Relaxed crystal structures

(NH4)2NaVF6 (Fm-3m), relaxed in r2SCAN:
{"group": "Fm-3m", "cell": {"a": 8.364}, "sites": [["Na", "4a", 0, 0, 0], ["V", "4b", 0.5, 0.5, 0.5], ["N", "8c", 0.25, 0.25, 0.25], ["H", "32f", 0.1797, 0.1797, 0.1797], ["F", "24e", 0.2662, 0, 0]]}

K2NaVF6 (Fm-3m), relaxed in r2SCAN:
{"group": "Fm-3m", "cell": {"a": 8.289}, "sites": [["Na", "4a", 0, 0, 0], ["V", "4b", 0.5, 0.5, 0.5], ["K", "8c", 0.25, 0.25, 0.25], ["F", "24e", 0.2665, 0, 0]]}

V3Ga (Fm-3m), relaxed in r2SCAN:
{"group": "Fm-3m", "cell": {"a": 6.066}, "sites": [["Ga", "4a", 0, 0, 0], ["V", "4b", 0.5, 0.5, 0.5], ["V", "8c", 0.25, 0.25, 0.25]]}

NbV2Al (Fm-3m), relaxed in r2SCAN:
{"group": "Fm-3m", "cell": {"a": 6.282}, "sites": [["Al", "4a", 0, 0, 0], ["Nb", "4b", 0.5, 0.5, 0.5], ["V", "8c", 0.25, 0.25, 0.25]]}

ZrV2Sn (Fm-3m), relaxed in r2SCAN:
{"group": "Fm-3m", "cell": {"a": 6.617}, "sites": [["Sn", "4a", 0, 0, 0], ["Zr", "4b", 0.5, 0.5, 0.5], ["V", "8c", 0.25, 0.25, 0.25]]}

ScV2Sb (Fm-3m), relaxed in r2SCAN:
{"group": "Fm-3m", "cell": {"a": 6.594}, "sites": [["Sb", "4a", 0, 0, 0], ["Sc", "4b", 0.5, 0.5, 0.5], ["V", "8c", 0.25, 0.25, 0.25]]}

HfV2Sn (Fm-3m), relaxed in r2SCAN:
{"group": "Fm-3m", "cell": {"a": 6.585}, "sites": [["Sn", "4a", 0, 0, 0], ["Hf", "4b", 0.5, 0.5, 0.5], ["V", "8c", 0.25, 0.25, 0.25]]}

TiV2Sn (Fm-3m), relaxed in r2SCAN:
{"group": "Fm-3m", "cell": {"a": 6.438}, "sites": [["Sn", "4a", 0, 0, 0], ["Ti", "4b", 0.5, 0.5, 0.5], ["V", "8c", 0.25, 0.25, 0.25]]}
